Relaxed point defects in HgCdP8 (P-1)

Each is one defect in a periodic cell, named by the atoms that it adds and removes. Nearby atoms may have rearranged, and its site needn't be the most stable one. Unless it was free, the lattice is the bulk crystal's, which may come from another functional.

One Hg vacancy (Cd5Hg4P40, charge -2), relaxed in r2SCAN:
49
Lattice="3.8962 5.326 7.477 6.8743 -0.0114 -7.7533 -5.2685 10.3927 0.258" pbc="T T T"
P 3.54 7.355 -6.795
P 2.648 9.13 -5.86
P 5.123 1.03 -5.829
P 5.096 6.342 -5.697
P 4.19 4.697 -4.603
P 4.21 9.925 -4.567
Cd 6.218 2.532 -4.011
Cd 1.104 7.914 -4.034
P 2.748 0.478 -3.107
P 2.826 5.68 -3.082
P 2.89 10.901 -2.994
P 7.235 4.09 -2.172
P 4.315 1.48 -1.963
P 1.874 4.091 -1.954
P 4.369 6.702 -1.912
P 1.902 9.279 -1.937
P -1.012 6.691 -1.767
P 4.42 11.935 -1.832
P 3.405 3.111 -0.792
P 3.444 8.33 -0.767
P 3.522 13.593 -0.694
P -1.981 8.273 -0.598
Hg 5.565 5.312 -0.166
Hg -0.077 5.14 0.006
Hg 5.575 10.558 -0.03
Hg -0.063 10.387 0.137
P 7.486 7.428 0.568
P 1.984 2.109 0.665
P 2.06 7.372 0.739
P 2.1 12.591 0.764
P 6.521 9.01 1.739
P 1.089 3.767 1.804
P 3.602 6.422 1.91
P 1.138 9.001 1.883
P 3.629 11.611 1.928
P 1.192 14.223 1.934
P -1.73 11.612 2.144
P 2.617 4.8 2.968
P 2.68 10.021 3.056
P 2.758 15.225 3.08
Cd -0.688 7.861 3.861
Cd 4.406 7.784 4.006
Cd -0.706 13.168 3.979
P 1.295 5.778 4.538
P 1.316 11.006 4.577
P 0.407 9.361 5.67
P 2.858 6.571 5.831
P 0.381 14.672 5.8
P 1.963 8.346 6.764

One Cd vacancy (Cd4Hg5P40, charge -2), relaxed in r2SCAN:
49
Lattice="3.8962 5.326 7.477 6.8743 -0.0114 -7.7533 -5.2685 10.3927 0.258" pbc="T T T"
Hg 6.58 0.053 -7.453
P 3.552 7.321 -6.853
P 5.075 6.308 -5.712
P 2.667 8.933 -5.666
P 5.078 1.278 -5.569
P 4.172 4.695 -4.57
P 4.239 9.937 -4.526
Cd 0.801 7.845 -3.723
P 2.807 0.462 -3.101
P 2.771 5.709 -3.097
P 2.842 10.945 -3.046
P 7.205 3.976 -2.307
P 4.362 1.525 -1.993
P 1.868 4.068 -1.984
P 4.345 6.708 -1.956
P 1.934 9.332 -1.906
P 4.398 11.926 -1.847
P -0.996 6.653 -1.739
P 3.409 3.104 -0.816
P 3.46 8.321 -0.768
P 3.445 13.566 -0.732
P -1.935 8.282 -0.598
Hg 5.707 5.205 -0.423
Hg 5.449 10.483 -0.072
Hg 0.08 5.19 0.054
Hg 0.058 10.461 0.079
P 7.467 7.408 0.589
P 2.001 2.16 0.697
P 2.076 7.372 0.733
P 2.082 12.595 0.791
P 6.51 9.047 1.703
P 1.043 3.737 1.873
P 3.607 6.354 1.856
P 1.138 9.002 1.873
P 3.621 11.623 1.937
P 1.169 14.27 1.893
P -1.724 11.588 2.119
P 2.601 4.802 2.975
P 2.696 9.997 3.039
P 2.758 15.243 3.041
Cd 4.833 7.8 3.642
Cd -0.659 7.809 3.853
Cd -0.795 13.182 3.972
P 1.28 5.741 4.568
P 1.341 10.986 4.571
P 2.868 6.714 5.716
P 0.415 9.359 5.672
P 0.433 14.628 5.755
P 1.955 8.389 6.818

One P vacancy (Cd5Hg5P39, charge +1), loosely relaxed in r2SCAN:
49
Lattice="3.8962 5.326 7.477 6.8743 -0.0114 -7.7533 -5.2685 10.3927 0.258" pbc="T T T"
P 3.634 7.295 -6.886
P 5.048 1.16 -5.777
P 2.635 8.903 -5.777
P 5.143 6.326 -5.658
P 4.14 4.72 -4.566
P 4.215 9.874 -4.641
Cd 5.983 2.671 -3.822
Cd 5.964 7.988 -3.827
Cd 0.632 7.855 -3.644
P 2.733 0.499 -3.145
P 2.878 10.86 -3.146
P 2.77 5.718 -3.041
P 8.245 5.337 -2.798
P 4.269 1.533 -1.979
P 4.281 12.101 -2.03
P 1.79 4.101 -1.95
P 4.358 6.682 -1.88
P 1.977 9.288 -1.95
P -0.97 6.617 -1.758
P 2.7 13.541 -1.554
P 3.324 3.123 -0.793
P 3.466 8.324 -0.709
P -1.872 8.283 -0.638
Hg 0.289 10.479 -0.101
Hg 0.287 0.199 -0.004
Hg 5.187 5.336 0.049
Hg 5.464 10.863 0.002
Hg -0.031 5.112 0.102
P 7.379 7.457 0.554
P 2.053 12.788 0.606
P 1.996 7.359 0.736
P 2.026 2.127 0.762
P 6.477 9.124 1.684
P 1.112 9.052 1.821
P 3.613 11.815 1.79
P 1.152 14.273 1.888
P 1.042 3.704 1.959
P 3.47 6.376 1.993
P -1.659 11.49 2.039
P 2.724 10.096 2.865
P 2.605 4.697 3.119
P 2.731 15.273 3.052
Cd 4.769 7.977 3.569
Cd -0.641 13.044 3.87
P 1.383 11 4.496
P 0.411 9.414 5.622
P 2.869 6.735 5.716
P 0.463 14.568 5.689
P 1.898 8.384 6.81

One P vacancy (Cd5Hg5P39, charge -1), loosely relaxed in r2SCAN:
49
Lattice="3.8962 5.326 7.477 6.8743 -0.0114 -7.7533 -5.2685 10.3927 0.258" pbc="T T T"
P 3.573 7.284 -6.843
P 5.031 1.109 -5.711
P 5.106 6.297 -5.686
P 2.61 8.918 -5.734
P 4.109 4.696 -4.596
P 4.206 9.906 -4.616
Cd 6.015 7.936 -3.867
Cd 5.922 2.721 -3.788
Cd 0.627 7.882 -3.582
P 2.852 10.952 -3.162
P 2.734 0.463 -3.076
P 2.796 5.702 -3.044
P 7.757 3.559 -2.07
P 1.865 4.051 -1.98
P 4.086 12.351 -2.046
P 4.307 1.462 -1.945
P 4.395 6.664 -1.905
P 1.993 9.361 -1.938
P -1.044 6.604 -1.731
P 3.398 3.091 -0.817
P 3.524 8.364 -0.776
P -1.912 8.255 -0.581
Hg 0.11 5.134 -0.051
Hg 0.222 0.147 -0.027
Hg 5.437 5.279 -0.023
Hg 0.726 10.843 0.036
Hg 5.309 10.996 0.113
P 7.385 7.398 0.598
P 2.046 2.097 0.673
P 2.066 7.408 0.677
P 2.312 12.754 0.799
P 6.45 9.079 1.673
P 1.05 3.708 1.794
P 3.575 6.372 1.823
P 1.152 9.026 1.85
P -1.663 11.474 2.018
P 1.111 14.136 1.999
P 3.617 11.628 2.058
P 2.619 4.754 2.887
P 2.72 9.889 3.095
P 2.678 15.212 3.108
Cd 4.688 7.857 3.659
Cd -0.868 13.137 3.894
P 1.336 5.441 4.609
P 1.321 10.906 4.562
P 2.824 6.667 5.658
P 0.327 9.36 5.706
P 0.437 14.526 5.723
P 1.872 8.306 6.797

One P vacancy (Cd5Hg5P39, charge -3), relaxed in r2SCAN:
49
Lattice="3.8962 5.326 7.477 6.8743 -0.0114 -7.7533 -5.2685 10.3927 0.258" pbc="T T T"
P 3.641 7.347 -6.853
P 5.037 1.092 -5.823
P 5.165 6.213 -5.799
P 2.656 8.974 -5.776
P 4.06 4.749 -4.616
P 4.235 9.934 -4.615
Cd 5.898 2.677 -3.89
Cd 0.503 7.759 -3.5
P 2.745 0.465 -3.214
P 2.748 5.762 -3.069
P 2.845 10.933 -3.094
P 7.251 4.19 -2.181
P 4.337 1.419 -2.07
P 4.363 6.745 -1.97
P 1.853 4.197 -1.865
P 1.924 9.335 -1.948
P 4.367 11.978 -1.912
P -0.999 6.461 -1.669
P 3.425 3.055 -0.908
P 3.475 8.381 -0.804
P -1.868 8.212 -0.688
P 3.487 13.602 -0.733
Hg 5.776 10.66 -0.251
Hg 0.583 0.236 -0.214
Hg 5.37 5.289 -0.161
Hg -0.045 10.394 0.125
P 2.075 2.196 0.581
P 7.388 7.461 0.553
P 2.145 7.336 0.707
P 2.073 12.591 0.716
Hg 0.285 4.022 1.692
P 6.416 9.111 1.668
P 1.168 8.95 1.821
P 3.624 11.656 1.892
P 1.109 14.191 1.87
P 3.714 6.531 2.002
P -1.717 11.597 2.056
P 2.664 4.904 2.927
P 2.634 10.069 2.982
P 2.686 15.191 2.983
Cd -0.525 7.685 3.752
Cd 4.371 8.167 3.896
Cd -1.019 13.304 3.907
P 1.392 5.812 4.508
P 1.294 11.033 4.53
P 0.384 9.34 5.569
P 0.493 14.533 5.638
P 2.839 6.84 5.74
P 1.914 8.486 6.856

One P vacancy (Cd5Hg5P39, charge -2, atomic moments summing to 0.5 μB), relaxed in r2SCAN:
49
Lattice="3.8962 5.326 7.477 6.8743 -0.0114 -7.7533 -5.2685 10.3927 0.258" pbc="T T T"
P 3.697 7.31 -6.888
P 5.078 1.129 -5.819
P 5.204 6.188 -5.768
P 2.688 8.897 -5.768
P 4.079 4.728 -4.608
P 4.238 9.922 -4.616
Cd 5.897 2.669 -3.871
Cd 0.522 7.742 -3.517
P 2.746 0.482 -3.199
P 2.763 5.752 -3.066
P 2.846 10.911 -3.098
P 7.232 4.18 -2.2
P 4.303 1.472 -2.031
P 1.907 9.325 -1.952
P 1.811 4.211 -1.872
P 4.355 6.744 -1.946
P 4.371 11.958 -1.92
P -0.97 6.456 -1.678
P 3.352 3.081 -0.861
P 3.445 8.376 -0.784
P 3.48 13.588 -0.765
P -1.827 8.216 -0.705
Hg 5.778 10.659 -0.235
Hg 5.36 5.299 -0.137
Hg -4.767 10.491 0.036
Hg 0.014 10.443 0.104
P 1.982 2.107 0.552
P 7.415 7.469 0.552
P 2.079 7.338 0.699
P 2.086 12.61 0.723
Hg 0.447 4.129 1.534
P 6.427 9.099 1.683
P 1.135 8.972 1.827
P 3.635 11.649 1.881
P 1.149 14.227 1.876
P 3.65 6.513 1.97
P -1.765 11.611 2.047
P 2.62 4.93 2.987
P 2.637 10.061 2.973
P 2.726 15.231 3.005
Cd -0.576 7.742 3.789
Cd 4.382 8.142 3.866
Cd -1.028 13.295 3.906
P 1.346 5.846 4.541
P 1.315 11.039 4.526
P 0.406 9.366 5.595
P 0.514 14.52 5.624
P 2.84 6.834 5.747
P 1.942 8.498 6.865

One interstitial Hg atom (Cd5Hg6P40, charge +2), loosely relaxed in r2SCAN:
51
Lattice="3.8962 5.326 7.477 6.8743 -0.0114 -7.7533 -5.2685 10.3927 0.258" pbc="T T T"
P 3.554 7.257 -6.828
P 5.202 1.05 -5.653
P 2.596 8.862 -5.678
P 5.088 6.305 -5.647
P 4.134 4.693 -4.546
P 4.139 9.9 -4.523
Cd 6.019 7.979 -3.87
Cd 5.94 2.681 -3.796
Cd 0.783 7.758 -3.689
P 2.722 0.46 -3.115
P 2.765 5.675 -3.035
P 2.819 10.905 -2.976
P 7.316 4.089 -2.102
P 1.697 4.115 -1.969
P 4.248 1.477 -1.912
P 4.29 6.747 -1.905
P 1.864 9.299 -1.874
P 4.426 11.864 -1.844
P -0.999 6.662 -1.721
P 3.088 2.965 -0.81
Hg 6.421 5.921 -0.662
P 3.4 8.334 -0.703
P 3.56 13.493 -0.652
P -1.94 8.272 -0.569
Hg 5.502 10.47 -0.038
Hg -0.019 5.263 0.15
Hg 0.097 10.39 0.078
Hg 4.395 4.504 0.531
P 1.961 7.349 0.734
P 7.687 7.501 0.663
P 1.825 2.055 0.822
P 2.124 12.517 0.794
P 6.502 8.983 1.751
P 0.979 3.757 1.924
P 3.475 6.368 1.929
P 1.065 8.969 1.923
P 3.655 11.528 1.951
P 1.246 14.092 2.013
P -1.799 11.518 2.108
P 2.585 4.71 3.049
P 2.666 9.943 3.052
P 2.752 15.199 3.135
Cd 4.649 7.875 3.697
Cd -0.621 12.873 4.016
P 1.309 5.765 4.527
P 1.351 10.955 4.602
P 2.902 6.721 5.671
P 0.433 9.342 5.726
P 0.424 14.55 5.722
P 2.069 8.426 6.776
Hg -1.282 15.626 7.667

One interstitial Hg atom (Cd5Hg6P40, charge -2), loosely relaxed in r2SCAN:
51
Lattice="3.8962 5.326 7.477 6.8743 -0.0114 -7.7533 -5.2685 10.3927 0.258" pbc="T T T"
P 3.603 7.228 -6.849
P 5.082 1.044 -5.783
P 2.64 8.875 -5.793
P 5.181 6.296 -5.623
P 4.156 4.682 -4.572
P 4.163 9.895 -4.601
Cd 6.149 2.675 -4.018
Cd 0.932 7.78 -3.762
Cd 5.866 7.958 -3.702
P 2.814 0.352 -3.087
P 2.863 10.933 -3.067
P 2.789 5.641 -3.024
P 7.76 5.884 -2.974
P 4.367 1.46 -2.026
P 1.858 3.947 -1.992
P 7.08 4.048 -1.991
P 1.918 9.316 -1.963
P 4.339 6.623 -1.858
P 4.467 11.841 -1.912
P -0.82 6.577 -1.668
P 3.414 3.021 -0.814
P 3.439 8.345 -0.814
P 3.548 13.543 -0.828
P -1.772 8.199 -0.486
Hg -0.07 4.727 -0.155
Hg 0.198 0.099 -0.141
Hg 5.218 10.306 -0.041
Hg 0.31 10.531 0.025
Hg 5.074 5.39 0.331
P 7.408 7.372 0.598
P 2.07 2.062 0.687
P 2.068 7.447 0.687
P 2.247 12.555 0.723
P 6.501 9.021 1.74
P 0.921 3.762 1.914
P 1.205 9.064 1.886
P 1.289 14.139 1.884
P 3.382 6.321 2.017
P -1.671 11.397 1.992
P 3.745 11.599 1.954
P 1.047 5.802 2.658
P 2.844 9.951 3.02
P 2.804 15.16 3.074
Cd 4.809 7.811 3.525
Cd -0.018 12.674 3.638
Hg 3.227 4.106 3.849
P 1.552 10.889 4.623
P 2.74 6.724 5.599
P 0.397 9.438 5.711
P 0.6 14.374 5.725
P 1.87 8.324 6.819

One interstitial Hg atom (Cd5Hg6P40, charge -4), loosely relaxed in r2SCAN:
51
Lattice="3.8962 5.326 7.477 6.8743 -0.0114 -7.7533 -5.2685 10.3927 0.258" pbc="T T T"
P 3.866 7.232 -6.721
Hg 6.491 1.291 -5.819
P 5.387 6.141 -5.675
P 2.867 8.772 -5.576
P 3.984 1.521 -5.293
P 4.094 4.745 -4.659
P 4.362 9.871 -4.436
Cd 0.889 7.76 -3.802
Cd 6.287 7.8 -3.801
Cd 5.824 2.884 -3.609
P 2.829 5.797 -3.123
P 2.782 0.39 -2.994
P 2.933 10.904 -3.011
P 7.297 4.33 -2.073
P 2.053 4.038 -2.04
P 4.397 6.771 -2.013
P -0.91 6.73 -1.865
P 1.918 9.332 -1.898
P 4.423 12.02 -1.868
P -0.853 11.765 -1.61
P 3.514 3.067 -0.818
P 3.527 8.406 -0.811
P 3.399 13.525 -0.653
P -1.794 8.251 -0.577
Hg 0.139 4.927 -0.379
Hg 5.992 10.839 -0.321
Hg 5.252 5.046 -0.174
Hg 5.336 15.324 -0.241
Hg 0.004 10.357 0.397
P 6.762 7.502 0.523
P 1.953 2.104 0.749
P 2.202 7.334 0.689
P 2.003 12.466 0.844
P 6.223 9.283 1.654
P 1.149 3.889 1.775
P 3.76 6.335 1.804
P 3.653 11.529 1.828
P 1.272 8.833 1.997
P 1.114 14.078 2.043
P -1.742 11.566 2.167
P 2.709 4.79 2.944
P 2.802 9.964 3.076
P 2.665 15.14 3.081
Cd 4.849 7.838 3.642
Cd -0.742 13.173 3.969
P 1.421 5.882 4.477
P 1.398 11.012 4.499
P 3.044 6.899 5.461
P 0.607 9.395 5.713
P 0.458 14.526 5.901
P 2.19 8.406 6.782

One interstitial Hg atom (Cd5Hg6P40, charge +1, atomic moments summing to 0.5 μB), loosely relaxed in r2SCAN:
51
Lattice="3.8962 5.326 7.477 6.8743 -0.0114 -7.7533 -5.2685 10.3927 0.258" pbc="T T T"
P 3.552 7.252 -6.832
P 2.603 8.854 -5.676
P 5.254 1.043 -5.619
P 5.076 6.298 -5.638
P 4.111 4.692 -4.538
P 4.157 9.893 -4.536
Cd 5.924 2.705 -3.78
Cd 6.013 7.957 -3.837
Cd 0.782 7.757 -3.686
P 2.744 0.459 -3.121
P 2.703 5.676 -3.065
P 2.844 10.92 -3
P 7.336 4.07 -2.103
P 1.643 4.118 -1.999
P 4.229 1.506 -1.905
P 4.24 6.736 -1.908
P 1.858 9.323 -1.893
P 4.448 11.858 -1.859
P -1.006 6.67 -1.723
P 3.049 2.996 -0.826
Hg 6.404 5.929 -0.668
P 3.375 8.334 -0.713
P 3.576 13.479 -0.664
P -1.935 8.28 -0.568
Hg 0.117 10.385 0.043
Hg 5.481 10.479 -0.002
Hg -0.019 5.276 0.163
Hg 4.408 4.502 0.534
P 1.939 7.368 0.745
P 7.728 7.469 0.68
P 1.818 2.055 0.814
P 2.148 12.516 0.805
P 6.521 8.95 1.745
P 0.978 3.753 1.928
P 3.447 6.388 1.931
P 1.044 8.983 1.937
P 3.665 11.508 1.968
P 1.29 14.102 2.017
P -1.793 11.526 2.085
P 2.586 4.714 3.045
P 2.646 9.93 3.072
P 2.811 15.195 3.167
Cd 4.679 7.84 3.675
Cd -0.601 12.895 3.977
P 1.309 5.76 4.535
P 1.335 10.96 4.612
P 2.907 6.724 5.666
P 0.426 9.334 5.748
P 0.431 14.557 5.718
P 2.076 8.424 6.782
Hg -1.296 15.609 7.659

One interstitial Hg atom (Cd5Hg6P40, charge -1, atomic moments summing to 0.5 μB), loosely relaxed in r2SCAN:
51
Lattice="3.8962 5.326 7.477 6.8743 -0.0114 -7.7533 -5.2685 10.3927 0.258" pbc="T T T"
P 3.609 7.238 -6.854
P 5.065 1.069 -5.775
P 2.643 8.882 -5.769
P 5.111 6.268 -5.627
P 4.174 9.892 -4.583
P 4.109 4.669 -4.55
Cd 6.143 2.68 -4.015
Cd 0.898 7.789 -3.73
Cd 5.905 7.899 -3.72
P 2.808 0.377 -3.08
P 2.866 10.946 -3.072
P 2.75 5.648 -3.011
P 7.819 5.916 -3.005
P 4.361 1.471 -2
P 1.826 3.962 -1.972
P 7.113 4.091 -2.038
P 1.934 9.334 -1.953
P 4.32 6.628 -1.858
P 4.463 11.866 -1.913
P -0.818 6.568 -1.66
P 3.38 3.033 -0.808
P 3.479 8.384 -0.821
P 3.541 13.554 -0.824
P -1.755 8.205 -0.487
Hg 0.119 0.029 -0.107
Hg -0.12 4.721 -0.128
Hg 5.281 10.358 -0.038
Hg 0.3 10.52 0.035
Hg 5.038 5.196 0.151
P 7.372 7.352 0.597
P 2.09 7.463 0.636
P 2.066 2.06 0.718
P 2.227 12.573 0.728
P 6.469 8.989 1.754
P 0.972 3.732 1.877
P 1.212 9.043 1.874
P 3.734 11.617 1.942
P 1.282 14.167 1.892
P 3.39 6.294 1.974
P -1.662 11.411 2.024
P 1.272 5.82 2.557
P 2.847 9.948 2.999
P 2.803 15.177 3.087
Cd 4.754 7.785 3.589
Cd 0.018 12.688 3.641
Hg 3.244 4.071 3.938
P 1.56 10.892 4.609
P 2.749 6.751 5.643
P 0.391 9.439 5.689
P 0.615 14.393 5.734
P 1.837 8.345 6.846

One interstitial Hg atom (Cd5Hg6P40, charge -3, atomic moments summing to 0.5 μB), relaxed in r2SCAN:
51
Lattice="3.8962 5.326 7.477 6.8743 -0.0114 -7.7533 -5.2685 10.3927 0.258" pbc="T T T"
P 3.889 7.172 -6.768
Hg 6.456 1.364 -5.798
P 5.413 6.112 -5.686
P 2.866 8.68 -5.621
P 3.908 1.515 -5.126
P 4.112 4.737 -4.648
P 4.342 9.842 -4.522
Cd 0.872 7.759 -3.758
Cd 5.793 2.905 -3.538
P 2.829 5.806 -3.132
P 2.912 10.878 -3.08
P 2.658 0.377 -2.973
P 7.298 4.351 -2.058
P 2.03 4.097 -2.007
P 4.409 6.785 -2.032
P 4.326 1.347 -1.887
P 1.921 9.332 -1.92
P 4.398 11.98 -1.921
P -0.903 6.683 -1.841
P 3.527 3.097 -0.837
P 3.53 8.406 -0.83
P 3.436 13.528 -0.712
P -1.789 8.236 -0.596
Hg 0.091 4.918 -0.27
Hg 5.943 10.797 -0.32
Hg 5.248 5.192 -0.097
Hg 5.348 15.302 -0.129
Hg 0.081 10.421 0.302
P 6.928 7.443 0.552
P 2.055 2.159 0.684
P 2.183 7.346 0.672
P 2.058 12.52 0.806
P 6.29 9.245 1.64
P 1.208 3.85 1.815
P 3.739 6.411 1.839
P 3.689 11.583 1.837
P 1.26 8.891 1.925
P 1.084 14.077 1.999
P -1.708 11.534 2.118
P 2.762 4.804 2.956
P 2.799 9.997 3.02
P 2.597 15.114 3.127
Cd 4.747 7.952 3.687
Cd -0.572 7.815 3.896
Cd -0.717 13.108 3.958
P 1.454 5.859 4.483
P 1.414 10.996 4.5
P 3.06 6.846 5.555
P 0.595 9.373 5.674
P 0.415 14.462 5.915
P 2.152 8.394 6.798

One interstitial Cd atom (Cd6Hg5P40, charge +2), loosely relaxed in r2SCAN:
51
Lattice="3.8962 5.326 7.477 6.8743 -0.0114 -7.7533 -5.2685 10.3927 0.258" pbc="T T T"
P 3.512 7.334 -6.864
P 5.04 1.078 -5.78
P 2.633 8.963 -5.696
P 4.997 6.346 -5.642
P 4.135 4.662 -4.554
P 4.242 9.914 -4.561
Cd 6.21 2.474 -3.907
Cd 0.811 7.913 -3.771
P 2.814 0.454 -3.115
P 2.86 5.701 -3.07
P 2.913 10.919 -3.026
P 7.267 4.104 -2.166
P 4.415 1.417 -1.983
P 2.024 4.008 -1.994
P 4.469 6.659 -1.951
P 2.002 9.292 -1.9
P 4.461 11.944 -1.866
P -0.999 6.595 -1.675
P 8.493 8.2 -0.973
P 3.649 8.379 -0.863
P 3.535 3.032 -0.803
P 3.535 13.557 -0.711
P -1.879 8.269 -0.553
Cd 1.224 5.65 -0.314
Hg 5.527 5.159 -0.21
Hg 5.44 10.532 -0.015
Hg 0.208 10.454 0.095
Hg -5.158 10.387 0.191
Hg -1.176 4.676 0.463
P 2.076 2.125 0.667
P 7.267 7.317 0.696
P 2.406 7.488 0.791
P 2.146 12.553 0.775
P 1.197 3.814 1.775
P 6.437 9.045 1.772
P 1.209 8.965 1.868
P 1.198 14.151 1.933
P 3.825 6.381 1.975
P 3.675 11.601 1.967
P -1.672 11.526 2.085
P 2.745 4.775 2.986
P 2.707 10.01 3.072
P 2.762 15.166 3.082
Cd -0.477 7.745 3.759
Cd 4.472 8.028 3.819
Cd -0.624 13.036 3.945
P 1.349 5.727 4.493
P 1.344 10.966 4.599
P 0.242 9.363 5.599
P 2.849 6.773 5.696
P 0.498 14.57 5.738

One interstitial Cd atom (Cd6Hg5P40, charge -2), loosely relaxed in r2SCAN:
51
Lattice="3.8962 5.326 7.477 6.8743 -0.0114 -7.7533 -5.2685 10.3927 0.258" pbc="T T T"
P 3.415 7.361 -6.891
P 4.969 6.36 -5.812
P 5.091 1.056 -5.721
P 2.495 8.952 -5.689
P 4.044 4.803 -4.653
P 4.048 9.852 -4.422
Cd 6.235 2.515 -3.9
Cd 6.079 7.806 -3.932
Cd 0.645 7.839 -3.649
P 2.78 0.458 -3.219
P 2.638 5.758 -3.121
P 2.742 10.886 -2.914
P 4.094 3.293 -1.987
P 2.009 3.96 -1.996
P 7.286 4.14 -2.05
P 4.212 6.797 -2.005
P -1.104 6.69 -1.755
P 1.733 9.343 -1.779
P -0.846 11.573 -1.763
P 4.349 11.919 -1.814
P 3.322 8.328 -0.747
P -2.048 8.328 -0.634
P 3.525 13.536 -0.578
Hg 6.045 5.766 -0.468
Hg 0.154 5.147 -0.072
Hg 5.282 10.372 -0.064
Hg 0.271 0.318 0.042
Hg -0.38 10.418 0.447
Cd 3.946 3.942 0.474
P 7.519 7.481 0.646
P 1.938 2.252 0.835
P 1.997 7.313 0.757
P 1.977 12.501 0.762
P 6.413 9.025 1.732
P 3.538 6.307 1.91
P 1.052 8.895 1.948
P 1.085 14.145 1.893
P 0.889 3.773 2.024
P 3.531 11.582 1.955
P -1.932 11.524 2.274
P 2.705 15.12 3.013
P 2.576 4.746 3.09
P 2.606 9.954 3.058
Cd 4.551 7.982 3.694
Cd -0.603 12.966 3.96
P 1.289 5.812 4.584
P 1.255 10.962 4.581
P 2.85 6.838 5.683
P 0.31 9.355 5.687
P 0.334 14.668 5.665
P 1.924 8.48 6.798

One interstitial Cd atom (Cd6Hg5P40, charge -4), loosely relaxed in r2SCAN:
51
Lattice="3.8962 5.326 7.477 6.8743 -0.0114 -7.7533 -5.2685 10.3927 0.258" pbc="T T T"
P 3.558 7.479 -6.788
P 5.081 1.242 -5.799
P 5.089 6.466 -5.686
P 2.448 8.898 -5.544
P 4.106 4.884 -4.611
P 3.979 10.034 -4.466
Cd 6.123 3.064 -4.101
Cd 5.761 8.119 -3.739
Cd 0.624 7.699 -3.458
P 2.861 0.605 -3.121
P 2.768 5.814 -3.03
P 2.642 10.822 -2.876
P 4.601 1.752 -2.381
P 1.881 4.133 -2.01
P 7.08 4.339 -1.938
P 4.248 11.976 -1.945
P 4.324 6.721 -1.781
P 1.756 9.274 -1.656
P -0.903 6.51 -1.59
P 3.463 3.025 -1.065
P 3.39 13.573 -0.773
P 3.396 8.333 -0.601
P 2.069 1.515 -0.352
P -1.88 8.675 -0.355
Hg 5.744 10.845 -0.228
Hg 5.157 15.514 0.047
Hg 0.231 5.068 0.107
Hg 0.547 10.91 0.05
Hg 4.806 4.939 0.171
P 7.324 7.455 0.622
P 2.029 7.296 0.832
P -1.832 10.527 0.79
P 2.232 12.642 0.889
P 6.461 9.2 1.678
P 1.115 8.903 1.962
P 3.733 11.551 1.962
P 1.322 14.271 1.996
P 1.148 3.805 2.055
P 3.515 6.322 2.079
Cd -2.163 12.554 2.586
P 2.781 9.807 2.948
P 2.864 15.314 3.089
P 2.425 4.944 3.354
Cd 4.841 7.948 3.587
Cd 0.178 12.777 3.817
P 1.685 10.824 4.609
P 1.084 6.049 4.742
P 0.572 14.595 5.626
P 0.428 9.454 5.697
P 2.784 6.88 5.791
P 1.874 8.472 6.973

One interstitial Cd atom (Cd6Hg5P40, charge +1, atomic moments summing to 0.5 μB), loosely relaxed in r2SCAN:
51
Lattice="3.8962 5.326 7.477 6.8743 -0.0114 -7.7533 -5.2685 10.3927 0.258" pbc="T T T"
P 3.5 7.345 -6.861
P 5.042 1.101 -5.805
P 4.979 6.361 -5.656
P 2.607 8.972 -5.693
P 4.136 4.676 -4.57
P 4.21 9.897 -4.542
Cd 6.244 2.522 -3.97
Cd 0.77 7.894 -3.701
P 2.831 0.472 -3.132
P 2.868 5.712 -3.075
P 2.898 10.929 -3.019
P 7.276 4.119 -2.168
P 4.433 1.414 -1.995
P 2.036 4.025 -1.988
P 4.491 6.656 -1.968
P 1.993 9.294 -1.873
P 4.458 11.948 -1.868
P -1.036 6.576 -1.687
P 8.402 8.22 -0.992
P 3.661 8.375 -0.881
P 3.541 3.027 -0.815
P 3.535 13.56 -0.712
P -1.895 8.261 -0.568
Cd 1.226 5.628 -0.265
Hg 5.463 5.15 -0.183
Hg 5.422 10.545 0.011
Hg -5.106 10.385 0.137
Hg 0.103 10.461 0.173
Hg -1.146 4.63 0.454
P 2.094 2.125 0.673
P 7.234 7.315 0.707
P 2.454 7.462 0.786
P 2.143 12.551 0.774
P 1.268 3.834 1.794
P 1.235 8.929 1.844
P 6.424 9.048 1.787
P 1.205 14.146 1.936
P 3.881 6.396 2.024
P 3.665 11.603 1.98
P -1.677 11.508 2.107
P 2.847 4.773 3.037
P 2.688 10.006 3.071
P 2.772 15.177 3.071
Cd -0.368 7.66 3.684
Cd 4.433 8.073 3.865
Cd -0.579 13.034 3.918
P 1.4 5.713 4.49
P 1.295 10.949 4.575
P 0.157 9.344 5.527
P 2.823 6.811 5.72
P 0.498 14.584 5.719

One interstitial Cd atom (Cd6Hg5P40, charge -1, atomic moments summing to 0.4 μB), loosely relaxed in r2SCAN:
51
Lattice="3.8962 5.326 7.477 6.8743 -0.0114 -7.7533 -5.2685 10.3927 0.258" pbc="T T T"
P 3.405 7.372 -6.9
P 5.091 1.037 -5.759
P 4.934 6.401 -5.765
P 2.522 9.003 -5.719
P 4.038 4.791 -4.646
P 4.091 9.878 -4.462
Cd 6.227 2.413 -3.859
Cd 6.053 7.856 -3.884
Cd 0.731 7.833 -3.699
P 2.794 0.457 -3.221
P 2.631 5.748 -3.126
P 2.791 10.886 -2.933
P 7.261 4.114 -2.054
P 1.96 3.985 -1.972
P 4.21 6.785 -2.003
P 4.049 3.33 -1.946
P 1.753 9.354 -1.813
P -0.847 11.605 -1.755
P 4.377 11.916 -1.822
P -1.049 6.662 -1.733
P 3.312 8.318 -0.753
P -2.028 8.31 -0.639
P 3.528 13.537 -0.6
Hg 6.063 5.764 -0.477
Hg 0.316 0.35 -0.02
Hg 5.241 10.377 -0.04
Hg -0.12 5.204 0.185
Hg -0.381 10.349 0.402
Cd 3.948 4.024 0.486
P 7.517 7.477 0.637
P 1.946 7.315 0.734
P 2.018 12.493 0.748
P 1.97 2.3 0.818
P 6.414 9.026 1.72
P 3.467 6.268 1.886
P 1.118 14.133 1.879
P 0.852 3.731 2.048
P 1.057 8.902 1.955
P 3.556 11.576 1.955
P -1.887 11.561 2.241
P 2.642 9.935 3.048
P 2.704 15.12 3.005
P 2.49 4.751 3.113
Cd 4.648 7.916 3.662
Cd -0.547 12.919 3.972
P 1.23 5.819 4.596
P 1.31 10.954 4.583
P 2.833 6.841 5.652
P 0.319 9.391 5.705
P 0.365 14.651 5.655
P 1.913 8.463 6.796
